Relaxed point defects in Sc3Si2 (P4/mbm)

Each is one defect in a periodic cell, named by the atoms that it adds and removes. Nearby atoms may have rearranged, and its site needn't be the most stable one. Unless it was free, the lattice is the bulk crystal's, which may come from another functional.

One interstitial N atom (NSc36Si24, net moment 5.8 μB), relaxed in r2SCAN with the lattice free:
61
Lattice="-7.001 -7.001 0 -7.001 7.001 0 0 0 -11.8756" pbc="T T T"
Sc -7.003 0.002 -11.859
Sc -0.002 0.002 -11.859
Sc -3.503 3.502 -11.851
Sc -8.205 -4.713 -9.904
N -3.503 -3.499 -9.904
Sc -5.595 -2.387 -9.904
Sc -2.391 -1.406 -9.904
Sc -9.289 -1.2 -9.904
Sc -4.717 1.204 -9.904
Sc -11.616 1.41 -9.904
Sc -8.411 2.39 -9.904
Sc -5.801 4.717 -9.904
Sc -3.503 3.502 -7.957
Si -6.179 -4.368 -7.881
Si -7.848 -2.638 -7.93
Si -11.364 -0.843 -7.93
Si -4.372 -0.822 -7.881
Sc -7.003 0.002 -7.949
Sc -0.002 0.002 -7.949
Si -9.634 0.826 -7.881
Si -2.642 0.847 -7.93
Si -6.158 2.642 -7.93
Si -7.827 4.372 -7.881
Sc -3.503 -3.499 -7.838
Sc -8.236 -4.722 -5.958
Sc -9.28 -1.231 -5.958
Sc -4.726 1.235 -5.958
Sc -5.77 4.726 -5.958
Sc -5.802 -2.264 -5.934
Sc -2.268 -1.199 -5.934
Sc -11.739 1.203 -5.934
Sc -8.204 2.267 -5.934
Si -6.156 -4.35 -3.966
Sc -3.503 -3.499 -3.966
Si -7.863 -2.645 -3.966
Si -11.357 -0.858 -3.966
Si -4.354 -0.846 -3.966
Sc -7.003 0.002 -3.966
Sc -0.002 0.002 -3.966
Si -9.652 0.849 -3.966
Si -2.649 0.862 -3.966
Si -6.143 2.649 -3.966
Sc -3.503 3.502 -3.966
Si -7.851 4.354 -3.966
Sc -8.236 -4.722 -1.975
Sc -5.802 -2.264 -1.999
Sc -9.28 -1.231 -1.975
Sc -2.268 -1.199 -1.999
Sc -11.739 1.203 -1.999
Sc -4.726 1.235 -1.975
Sc -8.204 2.267 -1.999
Sc -5.77 4.726 -1.975
Si -6.179 -4.368 -0.051
Sc -3.503 -3.499 -0.094
Si -4.372 -0.822 -0.051
Si -9.634 0.826 -0.051
Si -7.827 4.372 -0.051
Si -7.848 -2.638 -0.002
Si -11.364 -0.843 -0.002
Si -2.642 0.847 -0.002
Si -6.158 2.642 -0.002
